Relaxed structures from a DFT study of Ni on Ga's site at the threading screw (c-type) dislocation in GaN (P63mc)

They can include metastable forms and reference structures, such as a clean host or a free molecule. Learned potentials proposed many of the starting structures, and made any amorphous part.

The defect in the dipole's cell (Ga335N336Ni, net moment 1 μB), relaxed in r2SCAN:
672
Lattice="17.5781 -19.2567 2.5678 20.6375 19.2567 -2.5087 0 0 10.3674" pbc="T T T"
N 15.377 13.296 -1.373
N 16.965 10.533 -1.331
N 23.311 10.563 -1.309
N 24.891 13.332 -1.296
N 20.137 10.552 -1.242
N 18.539 13.315 -1.18
N 21.715 13.326 -1.16
N 23.283 16.096 -0.991
Ga 13.752 8.693 -0.908
Ga 26.522 8.73 -0.903
N 20.104 16.086 -0.942
Ga 15.346 11.448 -0.787
Ga 15.35 5.946 -0.656
Ga 24.932 5.981 -0.696
Ga 16.944 8.7 -0.679
Ga 23.332 8.725 -0.676
Ga 24.923 11.478 -0.739
Ga 20.139 8.715 -0.599
Ga 18.534 11.459 -0.613
Ga 21.729 11.47 -0.598
Ga 16.928 14.208 -0.557
Ga 18.55 5.959 -0.511
Ga 21.744 5.971 -0.521
Ga 20.121 14.214 -0.455
Ga 23.316 14.223 -0.511
Ga 23.353 3.228 -0.36
N 4.243 3.238 -0.25
Ga 16.964 3.209 -0.328
Ga 20.161 3.219 -0.283
Ga 18.506 16.958 -0.232
Ga 21.695 16.966 -0.223
Ga 12.202 0.461 0.019
Ga 15.395 0.466 -0.009
Ga 18.588 0.468 0.002
Ga 21.777 0.477 0.009
Ga 24.968 0.486 -0.022
N 32.8 3.213 -0.008
N 7.493 3.227 0.06
N 9.263 0.386 0.234
Ga 2.626 2.287 0.232
Ga 23.405 -2.268 0.389
Ga 5.824 2.285 0.353
Ga 34.444 2.264 0.382
N 28.27 -3.196 0.524
Ga 13.83 -2.282 0.479
N 9.053 5.946 0.506
N 31.229 5.973 0.457
Ga 26.595 -2.239 0.646
Ga 31.236 2.267 0.648
N 29.582 3.228 0.611
N 10.621 8.699 0.705
N 29.655 8.736 0.72
N 29.794 -5.964 0.834
Ga 24.986 -5.018 0.798
N 8.947 -3.142 0.771
N 10.741 3.211 0.809
Ga 32.865 5.023 0.836
N 7.427 -5.921 0.912
Ga 12.245 -5.02 0.903
Ga 10.634 -2.242 0.934
Ga 9.051 2.383 0.872
Ga 7.393 5.028 0.875
N 28.064 5.972 0.902
N 12.224 5.941 0.976
N 13.795 8.693 1.048
Ga 10.65 -7.765 1.132
Ga 26.568 -7.789 1.094
N 26.485 8.735 1.053
Ga 28.15 -5.016 1.219
N 31.389 -3.184 1.18
Ga 8.986 7.774 1.156
N 15.39 11.439 1.168
N 24.896 11.499 1.216
N 5.808 -3.161 1.312
N 26.511 3.168 1.307
Ga 29.706 5.028 1.289
N 15.377 5.918 1.301
N 24.911 5.952 1.259
N 16.967 8.686 1.276
N 23.316 8.721 1.279
N 18.551 11.465 1.342
Ga 9.061 -4.981 1.356
N 13.806 3.135 1.439
Ga 10.584 5.02 1.394
N 18.559 5.931 1.445
N 21.738 5.945 1.434
N 20.141 8.706 1.355
N 21.723 11.481 1.355
N 16.968 14.226 1.398
N 23.302 14.254 1.444
Ga 7.476 -7.767 1.488
Ga 29.74 -7.8 1.464
N 34.508 -3.17 1.537
Ga 12.165 7.782 1.544
Ga 28.114 7.805 1.526
N 20.131 14.238 1.499
Ga 29.745 -2.267 1.591
N 28.291 0.254 1.621
N 16.981 3.163 1.629
N 23.347 3.176 1.597
Ga 31.328 -5.049 1.713
N 7.16 -0.369 1.661
N 20.166 3.175 1.673
Ga 13.756 10.531 1.66
Ga 26.521 10.568 1.705
N 18.534 16.995 1.722
N 21.703 17.003 1.732
Ga 5.872 -5.029 1.779
N 4.157 -0.389 1.805
Ga 28.133 2.219 1.754
Ga 26.54 5.046 1.786
Ga 15.35 7.779 1.844
Ga 24.934 7.807 1.833
Ga 7.393 -2.251 1.885
N 1.011 -0.408 1.855
N 32.86 -0.383 1.88
N 36.05 -0.41 1.925
N 15.421 0.393 1.947
N 25.004 0.394 1.942
Ga 13.756 5.024 1.87
Ga 16.95 10.524 1.9
Ga 23.333 10.559 1.92
Ga 15.365 13.252 1.861
Ga 24.924 13.32 1.931
N 29.586 -0.341 2.029
N 12.255 0.289 1.975
N 18.602 0.416 1.958
N 21.795 0.418 1.967
Ga 18.548 7.788 1.997
Ga 21.742 7.801 1.994
Ga 20.139 10.546 1.988
Ga 18.537 13.288 2.049
Ga 12.234 2.218 2.054
Ga 16.956 5.039 2.097
Ga 23.348 5.052 2.067
Ga 21.728 13.303 2.069
Ga 4.242 -2.278 2.186
Ga 32.894 -2.301 2.181
N 2.613 2.351 2.188
Ga 20.154 5.047 2.156
Ga 23.314 16.059 2.236
N 15.386 -16.032 2.302
N 18.602 -16.025 2.25
N 17.023 -2.337 2.277
N 20.217 -2.328 2.262
N 23.423 -2.33 2.348
Ga 8.804 0.342 2.309
Ga 15.388 2.286 2.316
Ga 24.955 2.297 2.252
N 34.434 2.34 2.341
N 5.801 2.38 2.303
Ga 20.118 16.043 2.286
N 13.84 -2.361 2.431
Ga 18.575 2.297 2.393
Ga 21.766 2.304 2.386
N 16.997 -13.291 2.499
N 20.209 -13.287 2.51
N 18.617 -5.071 2.485
N 21.816 -5.066 2.539
N 13.787 -13.291 2.644
N 18.607 -10.55 2.605
N 17.012 -7.812 2.628
N 20.214 -7.808 2.618
N 15.421 -5.079 2.581
N 26.655 -2.377 2.626
Ga 2.592 0.462 2.589
Ga 5.712 0.474 2.583
N 31.223 2.411 2.629
N 23.424 -13.293 2.694
N 15.402 -10.552 2.678
N 21.815 -10.549 2.686
Ga 17.016 -0.453 2.698
Ga 26.611 -0.455 2.729
Ga 20.198 -0.446 2.699
Ga 23.394 -0.437 2.726
Ga 34.467 0.441 2.693
Ga 31.35 0.532 2.69
Ga 37.643 0.453 2.668
Ga 17.005 -16.974 2.801
N 13.813 -7.813 2.789
N 23.414 -7.806 2.762
N 25.011 -5.061 2.753
Ga 13.851 -0.459 2.751
N 8.964 2.269 2.829
N 7.421 5.058 2.829
N 32.844 5.077 2.792
N 25.016 -10.556 2.923
N 12.2 -10.533 2.899
N 12.233 -5.088 2.855
N 10.68 -2.42 2.894
N 26.602 -7.807 3.05
Ga 18.623 -3.201 2.977
Ga 21.81 -3.191 3.017
Ga 4.198 3.211 2.976
Ga 15.412 -14.228 3.12
Ga 18.603 -14.223 3.058
Ga 21.791 -14.222 3.148
N 10.609 -7.767 3.089
Ga 15.448 -3.209 3.064
Ga 10.719 -0.534 3.105
N 9.032 7.764 3.114
Ga 17.014 -11.472 3.233
Ga 20.2 -11.468 3.24
Ga 17.03 -5.96 3.202
Ga 20.211 -5.952 3.184
N 28.201 -5.078 3.177
Ga 25.004 -3.178 3.205
Ga 32.866 3.199 3.215
N 29.632 5.035 3.249
Ga 15.43 -8.719 3.337
Ga 18.614 -8.713 3.255
Ga 21.797 -8.71 3.327
Ga 23.391 -5.948 3.32
N 9.008 -4.989 3.317
Ga 7.376 3.177 3.272
Ga 13.825 -11.469 3.379
Ga 23.383 -11.471 3.406
N 7.431 -7.751 3.446
N 29.786 -7.806 3.421
Ga 13.855 -5.971 3.379
Ga 12.304 -3.238 3.36
N 10.629 4.97 3.356
Ga 24.974 -8.717 3.547
N 29.917 -2.52 3.523
N 12.205 7.751 3.502
N 28.067 7.798 3.483
Ga 12.239 -8.701 3.561
Ga 26.553 -5.962 3.625
N 13.788 10.53 3.616
Ga 10.649 -11.462 3.666
Ga 10.654 -5.93 3.719
N 31.413 -5.092 3.665
N 5.84 -4.978 3.737
Ga 28.172 -3.251 3.747
N 27.962 2.213 3.731
N 26.467 5.036 3.741
Ga 8.98 5.922 3.73
Ga 31.285 5.947 3.681
N 26.485 10.567 3.661
N 7.425 -2.171 3.844
Ga 29.618 3.202 3.829
N 13.799 4.985 3.828
N 15.378 7.764 3.8
N 24.897 7.801 3.787
N 15.364 13.311 3.815
Ga 9.062 -8.691 3.89
Ga 28.149 -8.721 3.883
N 21.726 7.794 3.947
Ga 10.573 8.696 3.932
Ga 29.7 8.723 3.947
N 16.96 10.539 3.855
N 20.134 10.555 3.942
N 23.31 10.564 3.875
N 24.89 13.332 3.888
Ga 9.078 -3.163 3.976
N 12.245 2.177 3.999
Ga 10.568 3.136 4.002
N 23.31 5.035 4.021
N 18.553 7.781 3.951
N 18.534 13.319 4.005
N 21.713 13.327 4.024
Ga 29.745 -5.978 4.058
Ga 7.475 -5.927 4.139
N 32.964 -2.273 4.132
N 4.247 -2.232 4.142
Ga 29.723 -0.725 4.114
N 16.971 5.011 4.051
N 20.144 5.026 4.11
Ga 28.106 5.972 4.133
N 24.873 2.269 4.205
Ga 12.156 5.929 4.203
N 20.1 16.088 4.243
N 23.282 16.096 4.193
N 15.389 2.247 4.27
N 18.566 2.264 4.347
N 21.734 2.272 4.34
Ga 13.75 8.697 4.275
Ga 26.521 8.729 4.281
Ga 31.373 -3.315 4.449
Ga 15.34 11.457 4.398
Ga 24.922 11.478 4.445
Ga 5.891 -3.174 4.536
N 2.635 0.501 4.542
N 5.843 0.534 4.516
Ga 26.509 3.239 4.513
Ga 15.348 5.948 4.528
Ga 24.927 5.982 4.487
Ga 16.941 8.704 4.505
Ga 23.331 8.726 4.508
N 34.479 0.479 4.648
N 37.66 0.49 4.623
Ga 20.137 8.717 4.585
Ga 18.532 11.462 4.572
Ga 21.728 11.471 4.585
Ga 16.922 14.214 4.628
N 13.781 -0.507 4.708
N 16.985 -0.49 4.653
N 20.168 -0.483 4.654
N 23.324 -0.482 4.681
N 26.402 -0.491 4.695
N 31.291 0.408 4.657
Ga 13.748 3.198 4.661
Ga 18.546 5.962 4.673
Ga 21.739 5.975 4.663
Ga 20.118 14.215 4.729
Ga 23.315 14.223 4.673
N 16.997 -16.917 4.758
Ga 34.512 -3.229 4.762
Ga 23.334 3.238 4.824
N 18.605 -3.226 4.933
Ga 7.504 -0.402 4.9
Ga 28.006 0.498 4.893
N 4.245 3.239 4.934
Ga 16.96 3.211 4.855
Ga 20.152 3.223 4.901
N 18.601 -14.176 5.012
N 15.397 -3.23 5.021
N 21.81 -3.224 4.974
Ga 4.251 -0.449 5.038
Ga 18.5 16.959 4.953
Ga 21.692 16.966 4.961
N 15.4 -14.182 5.075
N 21.799 -14.168 5.101
N 20.216 -5.965 5.139
Ga 1.047 -0.46 5.083
Ga 32.877 -0.502 5.096
N 10.466 -0.405 5.086
N 17.005 -11.443 5.187
N 20.208 -11.439 5.193
N 18.611 -8.704 5.209
N 17.009 -5.966 5.156
N 25.018 -3.221 5.165
Ga 36.073 -0.474 5.153
Ga 12.2 0.461 5.203
Ga 15.391 0.466 5.175
Ga 18.577 0.469 5.186
Ga 21.749 0.481 5.194
Ga 24.892 0.509 5.168
N 7.494 3.228 5.244
N 32.808 3.213 5.174
N 13.803 -11.442 5.334
N 15.405 -8.704 5.291
N 21.816 -8.706 5.281
N 13.798 -5.96 5.335
N 23.422 -5.966 5.277
N 12.169 -3.203 5.324
N 23.411 -11.451 5.36
N 9.263 0.387 5.418
Ga 2.628 2.288 5.415
Ga 15.409 -16.06 5.528
Ga 18.596 -16.051 5.478
N 12.199 -8.698 5.518
N 25.017 -8.72 5.504
Ga 17.013 -2.283 5.506
Ga 20.201 -2.279 5.49
Ga 5.825 2.285 5.537
N 10.607 -11.459 5.623
N 26.619 -5.959 5.584
Ga 23.385 -2.264 5.572
Ga 34.453 2.262 5.564
N 31.232 5.971 5.639
Ga 17.008 -13.303 5.727
Ga 20.192 -13.297 5.739
N 10.59 -5.931 5.679
Ga 18.614 -5.034 5.715
N 28.238 -3.164 5.708
Ga 13.828 -2.282 5.663
N 9.053 5.948 5.69
Ga 18.607 -10.545 5.835
N 9.019 -8.695 5.846
N 28.197 -8.729 5.84
Ga 20.206 -7.788 5.848
Ga 15.429 -5.037 5.811
Ga 21.801 -5.029 5.768
Ga 26.551 -2.224 5.82
Ga 31.25 2.244 5.809
N 29.581 3.214 5.78
Ga 13.827 -13.301 5.87
Ga 23.376 -13.304 5.92
Ga 15.422 -10.546 5.908
Ga 21.793 -10.544 5.916
Ga 17.019 -7.791 5.858
N 10.621 8.703 5.888
N 29.655 8.735 5.904
Ga 13.833 -7.789 6.019
Ga 23.391 -7.787 5.992
N 29.783 -5.952 6.015
Ga 24.978 -5.016 5.983
N 8.946 -3.143 5.955
N 10.741 3.212 5.993
Ga 32.869 5.02 6.019
Ga 12.237 -10.542 6.126
N 7.426 -5.921 6.096
Ga 12.244 -5.02 6.087
Ga 10.634 -2.242 6.118
Ga 9.051 2.384 6.057
Ga 7.393 5.029 6.059
N 28.065 5.969 6.087
Ga 24.979 -10.556 6.15
N 12.224 5.943 6.16
N 13.793 8.699 6.231
N 26.485 8.735 6.237
Ga 10.649 -7.767 6.316
Ga 26.566 -7.785 6.278
Ga 8.986 7.776 6.34
Ga 28.142 -4.997 6.394
N 31.333 -3.143 6.392
N 24.903 5.961 6.442
N 15.382 11.456 6.351
N 24.895 11.499 6.4
Ga 9.061 -4.982 6.54
N 5.807 -3.161 6.495
N 26.484 3.187 6.467
Ga 29.714 5.027 6.465
N 15.376 5.92 6.485
N 16.963 8.693 6.459
N 20.138 8.709 6.538
N 23.313 8.724 6.462
N 18.547 11.47 6.525
N 21.72 11.484 6.539
Ga 29.735 -7.791 6.646
N 13.805 3.136 6.622
Ga 10.585 5.022 6.577
N 18.556 5.934 6.628
N 21.735 5.948 6.618
N 16.96 14.237 6.581
N 23.301 14.255 6.628
Ga 7.475 -7.768 6.672
N 34.496 -3.163 6.721
Ga 12.165 7.784 6.727
Ga 28.114 7.805 6.71
N 20.126 14.241 6.683
Ga 29.689 -2.174 6.781
N 7.159 -0.369 6.845
N 16.98 3.164 6.813
N 23.341 3.181 6.782
Ga 13.753 10.537 6.844
Ga 31.308 -5.03 6.896
N 28.202 0.392 6.861
N 20.163 3.177 6.857
Ga 26.52 10.568 6.889
N 18.525 16.998 6.907
N 21.699 17.003 6.916
Ga 5.872 -5.029 6.963
N 1.01 -0.408 7.039
N 4.156 -0.389 6.989
Ga 28.13 2.335 6.958
Ga 26.529 5.056 6.966
Ga 15.348 7.782 7.028
Ga 24.931 7.812 7.017
Ga 15.351 13.273 7.042
Ga 7.392 -2.251 7.069
N 32.849 -0.368 7.071
N 36.047 -0.408 7.113
N 15.42 0.394 7.131
N 18.599 0.416 7.143
N 24.997 0.409 7.139
Ga 13.756 5.026 7.054
Ga 16.945 10.533 7.083
Ga 23.331 10.561 7.104
Ga 24.923 13.321 7.115
N 12.254 0.289 7.159
N 21.789 0.422 7.152
Ga 12.234 2.218 7.238
Ga 18.546 7.791 7.181
Ga 21.74 7.804 7.178
Ga 20.136 10.549 7.172
Ga 18.53 13.293 7.233
N 29.453 -0.247 7.3
Ga 16.955 5.04 7.281
Ga 20.152 5.049 7.34
Ga 23.344 5.057 7.252
Ga 21.725 13.305 7.253
N 18.605 -16.024 7.433
Ga 4.241 -2.279 7.37
N 20.215 -2.327 7.446
Ga 32.881 -2.285 7.362
Ga 24.953 2.312 7.441
N 2.615 2.351 7.372
Ga 23.311 16.06 7.419
N 15.391 -16.03 7.485
N 17.022 -2.337 7.461
N 23.417 -2.323 7.531
Ga 8.804 0.342 7.492
Ga 15.388 2.287 7.5
N 34.442 2.343 7.523
N 5.802 2.379 7.487
Ga 20.111 16.047 7.469
N 13.84 -2.361 7.615
Ga 18.574 2.298 7.577
Ga 21.764 2.306 7.571
N 16.999 -13.29 7.682
N 20.21 -13.286 7.694
N 18.617 -5.071 7.669
N 21.816 -5.063 7.723
N 13.788 -13.291 7.828
N 18.608 -10.549 7.788
N 17.012 -7.812 7.811
N 20.215 -7.807 7.802
N 15.421 -5.079 7.765
N 26.643 -2.317 7.795
Ga 2.592 0.462 7.773
Ga 5.712 0.473 7.767
N 31.24 2.422 7.8
N 23.425 -13.291 7.877
N 15.403 -10.552 7.862
N 21.816 -10.547 7.87
N 23.416 -7.8 7.947
N 25.014 -5.045 7.938
Ga 13.851 -0.459 7.935
Ga 17.015 -0.453 7.882
Ga 20.197 -0.445 7.885
Ga 23.394 -0.43 7.911
Ga 34.461 0.446 7.879
Ga 31.331 0.547 7.878
Ga 37.641 0.453 7.853
Ga 17.009 -16.974 7.984
N 13.813 -7.813 7.973
N 12.232 -5.089 8.039
Ga 26.619 -0.391 7.974
N 8.964 2.269 8.012
N 7.422 5.058 8.012
N 32.85 5.083 7.976
N 25.018 -10.552 8.107
N 12.2 -10.534 8.082
N 10.679 -2.42 8.078
Ga 18.604 -14.222 8.241
N 26.604 -7.797 8.234
Ga 15.448 -3.209 8.248
Ga 18.622 -3.2 8.161
Ga 21.81 -3.188 8.202
Ga 4.199 3.211 8.16
Ga 15.414 -14.227 8.303
Ga 21.792 -14.221 8.331
N 10.608 -7.768 8.273
Ga 10.719 -0.534 8.288
N 9.033 7.763 8.298
Ga 17.015 -11.471 8.417
Ga 20.201 -11.466 8.424
Ga 18.615 -8.712 8.439
Ga 17.03 -5.96 8.385
Ga 20.212 -5.951 8.368
N 28.201 -5.05 8.353
Ga 25.007 -3.157 8.386
Ga 32.877 3.204 8.396
N 29.649 5.055 8.424
Ga 15.431 -8.719 8.52
Ga 21.799 -8.707 8.51
Ga 23.395 -5.941 8.503
N 9.008 -4.989 8.501
Ga 12.303 -3.238 8.544
Ga 7.377 3.177 8.456
N 10.629 4.969 8.539
Ga 13.826 -11.469 8.562
Ga 23.385 -11.469 8.59
N 7.431 -7.751 8.629
N 29.784 -7.793 8.604
Ga 13.854 -5.972 8.562
Ga 12.239 -8.701 8.745
Ga 24.976 -8.713 8.731
N 12.206 7.749 8.686
N 28.07 7.802 8.666
Ga 10.65 -11.462 8.849
Ga 26.556 -5.95 8.807
N 31.39 -5.051 8.845
N 29.866 -2.368 8.768
N 13.792 10.523 8.799
N 26.486 10.568 8.844
Ga 10.654 -5.931 8.903
N 5.839 -4.978 8.921
Ga 28.161 -3.228 8.926
N 28.014 2.297 8.875
N 26.472 5.041 8.923
Ga 8.98 5.922 8.914
Ga 31.295 5.96 8.866
N 7.424 -2.171 9.028
Ga 29.66 3.231 9.021
N 13.801 4.984 9.012
N 15.38 7.761 8.984
N 24.898 7.801 8.972
Ga 9.062 -8.691 9.073
Ga 28.149 -8.715 9.066
N 18.556 7.777 9.134
N 21.728 7.791 9.131
Ga 10.574 8.693 9.116
Ga 29.703 8.725 9.131
Ga 29.739 -5.966 9.245
Ga 9.077 -3.163 9.159
N 12.247 2.176 9.183
Ga 10.569 3.136 9.186
N 16.974 5.01 9.235
N 23.316 5.03 9.206
Ga 7.474 -5.927 9.322
N 32.954 -2.25 9.308
N 4.245 -2.232 9.325
Ga 29.59 -0.562 9.347
N 20.148 5.023 9.294
Ga 28.113 5.975 9.313
N 24.908 2.267 9.396
Ga 12.158 5.927 9.387
N 15.392 2.246 9.454
N 18.572 2.263 9.532
N 21.748 2.27 9.525
Ga 31.348 -3.268 9.615
Ga 5.889 -3.174 9.72
N 2.63 0.5 9.726
N 5.841 0.533 9.7
Ga 26.541 3.246 9.709
N 16.992 -0.489 9.837
N 20.186 -0.481 9.84
N 34.441 0.482 9.833
N 37.646 0.49 9.808
Ga 13.75 3.197 9.845
N 17 -16.917 9.941
Ga 34.498 -3.219 9.947
N 13.784 -0.507 9.892
N 23.369 -0.48 9.866
N 26.539 -0.517 9.93
N 31.203 0.428 9.858
N 18.611 -3.224 10.117
Ga 7.503 -0.402 10.084
Ni 27.932 0.768 10.109
N 18.602 -14.175 10.196
N 15.4 -3.229 10.205
N 21.822 -3.221 10.159
Ga 4.248 -0.448 10.222
N 15.403 -14.18 10.259
N 21.8 -14.168 10.285
N 17.011 -5.965 10.34
N 20.219 -5.963 10.323
N 25.042 -3.22 10.348
Ga 1.039 -0.459 10.266
Ga 32.829 -0.498 10.281
Ga 36.052 -0.47 10.335
N 10.466 -0.404 10.27
N 17.006 -11.442 10.371
N 20.209 -11.439 10.377
N 18.612 -8.703 10.393
N 23.411 -11.451 10.544
N 13.805 -11.439 10.517
N 15.407 -8.702 10.475
N 21.818 -8.705 10.465
N 13.799 -5.958 10.519
N 23.427 -5.965 10.46
N 12.17 -3.202 10.508
Ga 15.413 -16.059 10.712
Ga 18.597 -16.051 10.661
N 12.201 -8.695 10.701
N 25.018 -8.721 10.687
Ga 17.017 -2.283 10.689
Ga 20.209 -2.278 10.673
N 10.612 -11.45 10.806
N 26.626 -5.964 10.766
Ga 17.01 -13.302 10.911
Ga 20.193 -13.296 10.923
N 10.591 -5.929 10.863
Ga 18.617 -5.033 10.898
Ga 18.608 -10.544 11.018
N 9.02 -8.693 11.03
N 28.2 -8.733 11.024
Ga 17.021 -7.789 11.042
Ga 20.207 -7.787 11.032
Ga 15.43 -5.035 10.995
Ga 21.805 -5.028 10.951
Ga 13.832 -13.298 11.054
Ga 23.376 -13.304 11.103
Ga 15.424 -10.544 11.091
Ga 21.794 -10.544 11.099
Ga 13.835 -7.787 11.203
Ga 23.393 -7.787 11.175
Ga 24.979 -10.557 11.334
Ga 12.24 -10.537 11.31
